Relaxed point defects in GaAl4N5 (Cmc21)

Each is one defect in a periodic cell, named by the atoms that it adds and removes. Nearby atoms may have rearranged, and its site needn't be the most stable one. Unless it was free, the lattice is the bulk crystal's, which may come from another functional.

One interstitial Na atom (Al32Ga8N40Na, charge +1), loosely relaxed in r2SCAN:
81
Lattice="-7.8037 -2.7019 -5.0261 7.8037 2.7019 -5.0261 7.8037 -8.1058 0" pbc="T T T"
N 1.618 -0.898 -8.167
N 4.671 -0.886 -8.158
N 7.814 -6.363 -8.069
N 4.677 -6.303 -8.128
N 0 -3.646 -8.084
N 3.123 -3.596 -8.143
N 6.187 -3.572 -8.135
N -1.606 -0.882 -8.148
Al 3.115 -7.221 -7.576
Al 9.416 -7.229 -7.582
Al 6.218 -1.769 -7.572
Al 6.222 -7.214 -7.532
Al 1.585 -4.494 -7.532
Al 4.663 -4.505 -7.54
Ga 7.799 -4.488 -7.534
Al -3.13 -1.801 -7.538
Ga 0.006 -1.781 -7.528
Al 3.141 -1.809 -7.544
N 3.038 -7.253 -5.674
N 9.517 -7.283 -5.694
N 6.199 -1.72 -5.684
N 1.602 -9.938 -5.638
N 6.193 -7.213 -5.629
N -4.679 -4.51 -5.64
N -1.613 -4.516 -5.632
N 1.612 -4.529 -5.64
N 4.69 -4.519 -5.623
N 7.79 -4.46 -5.57
N 10.917 -4.512 -5.621
N -3.124 -1.799 -5.636
N 3.148 -1.824 -5.637
N 9.405 -1.816 -5.64
N 0.011 -1.741 -5.575
N 4.699 0.909 -5.64
N 7.812 0.966 -5.58
N -0.022 -7.155 -5.548
Al 4.526 -6.379 -5.117
Ga 7.977 -6.423 -5.136
Al 6.213 -3.431 -5.117
Ga 0.002 -9.028 -5.005
Al 3.12 -9.028 -5.033
Al -1.599 -6.291 -5.005
Al 1.55 -6.298 -5.005
Al 10.978 -6.302 -5.028
Al -6.215 -3.608 -5.026
Al -3.141 -3.593 -5.031
Ga 0.002 -3.61 -5.024
Al 3.134 -3.606 -5.02
Al 9.377 -3.593 -5.022
Al 12.465 -3.6 -5.012
Al -1.579 -0.903 -5.018
Al 1.612 -0.936 -5.022
Al 4.662 -0.866 -5.026
Ga 7.821 -0.879 -5.01
Al 10.925 -0.89 -5.016
Al 6.232 1.798 -5.008
Na 6.269 -5.41 -4.142
N 3.132 -8.995 -3.136
N 7.825 -6.375 -3.069
N 1.604 -6.285 -3.122
N 4.65 -6.314 -3.119
N 10.928 -6.306 -3.131
N 0.004 -3.648 -3.076
N 3.103 -3.588 -3.117
N 9.415 -3.568 -3.133
N 6.179 -3.545 -3.137
N -1.605 -0.901 -3.127
N 1.615 -0.884 -3.137
N 4.679 -0.886 -3.124
Al 6.217 -7.275 -2.452
Al 3.115 -7.217 -2.499
Al 9.399 -7.221 -2.501
Al 1.57 -4.503 -2.506
Al 4.61 -4.474 -2.461
Al -3.133 -1.806 -2.518
Ga 0.011 -1.793 -2.507
Al 3.135 -1.798 -2.514
Al 6.218 -1.78 -2.494
Ga 7.851 -4.451 -2.447
N 6.189 -7.226 -0.587
N 4.669 -4.508 -0.582

One interstitial Na atom (Al32Ga8N40Na, charge -1), loosely relaxed in r2SCAN:
81
Lattice="-7.8037 -2.7019 -5.0261 7.8037 2.7019 -5.0261 7.8037 -8.1058 0" pbc="T T T"
N 3.12 -3.553 -8.156
N -1.623 -0.906 -8.167
N 1.614 -0.901 -8.17
N 4.654 -0.871 -8.161
N 4.751 -6.3 -8.147
N -0.007 -3.666 -8.102
N 7.824 -6.485 -7.961
N 6.065 -3.499 -8.011
Ga 7.781 -4.496 -7.747
Al 3.171 -7.186 -7.578
Al 1.602 -4.499 -7.579
Al -3.147 -1.814 -7.554
Ga -0.001 -1.799 -7.552
Al 6.224 -7.249 -7.495
Al 9.421 -7.246 -7.502
Al 4.623 -4.511 -7.51
Al 3.137 -1.798 -7.547
Al 6.183 -1.752 -7.497
N 1.607 -9.943 -5.653
N 3.111 -7.217 -5.662
N 10.967 -4.559 -5.724
N 1.59 -4.533 -5.676
N 7.81 -4.444 -5.663
N -3.135 -1.815 -5.657
N 9.386 -1.753 -5.742
N 6.166 -7.252 -5.62
N 9.44 -7.246 -5.631
N -4.688 -4.511 -5.646
N -1.638 -4.536 -5.641
N 4.642 -4.528 -5.623
N -0.001 -1.757 -5.596
N 3.116 -1.806 -5.646
N 6.18 -1.788 -5.628
N 4.674 0.88 -5.644
N 7.796 0.956 -5.587
Al 9.431 -3.57 -5.25
Al 3.124 -9.004 -5.058
Al 1.473 -6.364 -5.105
Ga 7.806 -6.299 -5.068
Ga -0.017 -3.633 -5.056
Al 3.1 -3.602 -5.064
Al 6.223 -3.606 -5.074
Al 4.648 -6.31 -5.034
Al 10.938 -6.304 -5.041
Al -6.22 -3.612 -5.033
Al -3.152 -3.595 -5.037
Al 12.433 -3.623 -5.015
Al -1.591 -0.928 -5.048
Al 1.577 -0.904 -5.019
Al 4.656 -0.904 -5.012
Ga 7.796 -0.916 -5.029
Al 10.9 -0.906 -5.033
Al 6.207 1.792 -5.034
Ga 0.029 -9.142 -4.857
N -0.142 -7.245 -4.848
Al -1.679 -6.237 -4.836
N 9.774 -3.387 -3.471
N 3.12 -9.012 -3.156
N 6.129 -3.578 -3.202
N 3.058 -3.547 -3.176
N -1.624 -0.958 -3.163
N 7.792 -6.4 -3.138
N 4.706 -6.295 -3.132
N 10.928 -6.289 -3.136
N 1.679 -6.243 -3.133
N -0.04 -3.653 -3.102
N 1.6 -0.877 -3.131
N 4.667 -0.896 -3.116
Al 6.233 -7.319 -2.618
Al 3.15 -7.214 -2.57
Al 1.549 -4.486 -2.576
Al 4.561 -4.45 -2.623
Ga 8.244 -4.234 -2.649
Al 9.358 -7.18 -2.528
Al 6.217 -1.852 -2.521
Al -3.158 -1.813 -2.521
Ga 0.007 -1.806 -2.516
Al 3.117 -1.787 -2.519
Na 6.516 -5.238 -1.59
N 6.193 -7.25 -0.655
N 4.644 -4.502 -0.628

One interstitial Na atom (Al32Ga8N40Na, atomic moments summing to 0.7 μB), loosely relaxed in r2SCAN:
81
Lattice="-7.8037 -2.7019 -5.0261 7.8037 2.7019 -5.0261 7.8037 -8.1058 0" pbc="T T T"
N 3.128 -3.567 -8.151
N -1.613 -0.89 -8.16
N 1.608 -0.885 -8.169
N 4.661 -0.897 -8.163
N 4.741 -6.302 -8.143
N -0.004 -3.663 -8.104
N 6.161 -3.562 -8.093
N 7.823 -6.39 -8.021
Al 3.192 -7.204 -7.554
Al 1.597 -4.492 -7.562
Ga 7.8 -4.489 -7.564
Al -3.14 -1.813 -7.554
Al 6.24 -7.228 -7.513
Al 9.408 -7.224 -7.52
Al 4.652 -4.509 -7.535
Ga 0.003 -1.796 -7.55
Al 3.13 -1.796 -7.55
Al 6.194 -1.786 -7.525
N -4.689 -4.508 -5.651
N 1.599 -4.533 -5.668
N 10.949 -4.544 -5.687
N -3.133 -1.813 -5.657
N 3.114 -1.798 -5.65
N 9.401 -1.781 -5.699
N 1.617 -9.938 -5.648
N 3.117 -7.212 -5.648
N 6.187 -7.242 -5.627
N 9.425 -7.233 -5.64
N -1.631 -4.516 -5.647
N 4.653 -4.519 -5.638
N 7.811 -4.438 -5.579
N 0.004 -1.759 -5.597
N 6.182 -1.807 -5.648
N 4.678 0.883 -5.644
N 7.799 0.95 -5.589
N -0.033 -7.178 -5.339
Al 3.104 -3.587 -5.073
Al 9.436 -3.572 -5.148
Al -1.586 -0.932 -5.06
Al 3.134 -9.007 -5.046
Al 1.565 -6.311 -5.017
Al 4.664 -6.305 -5.04
Ga 7.81 -6.315 -5.031
Al 10.939 -6.31 -5.036
Al -6.223 -3.607 -5.032
Al -3.15 -3.596 -5.04
Ga -0.01 -3.626 -5.048
Al 6.201 -3.595 -5.047
Al 12.436 -3.629 -5.001
Al 1.575 -0.899 -5.026
Al 4.66 -0.903 -5.024
Ga 7.793 -0.917 -5.029
Al 10.915 -0.89 -5.027
Al 6.215 1.789 -5.025
Ga 0.045 -9.071 -4.923
Al -1.609 -6.244 -4.929
N 9.684 -3.459 -3.322
N 6.101 -3.579 -3.176
N 3.026 -3.548 -3.178
N -1.621 -0.976 -3.174
N 3.128 -9.011 -3.142
N 7.794 -6.369 -3.09
N 1.633 -6.273 -3.114
N 4.693 -6.297 -3.13
N 10.93 -6.292 -3.131
N -0.035 -3.663 -3.093
N 1.592 -0.87 -3.136
N 4.669 -0.895 -3.125
Ga 8.07 -4.278 -2.66
Al 6.228 -7.358 -2.616
Al 4.512 -4.437 -2.617
Al 3.147 -7.222 -2.542
Al 9.373 -7.19 -2.517
Al 1.536 -4.492 -2.542
Al -3.153 -1.833 -2.52
Ga 0.01 -1.816 -2.515
Al 3.111 -1.777 -2.525
Al 6.214 -1.83 -2.518
Na 6.351 -5.335 -1.659
N 6.194 -7.256 -0.647
N 4.644 -4.501 -0.621
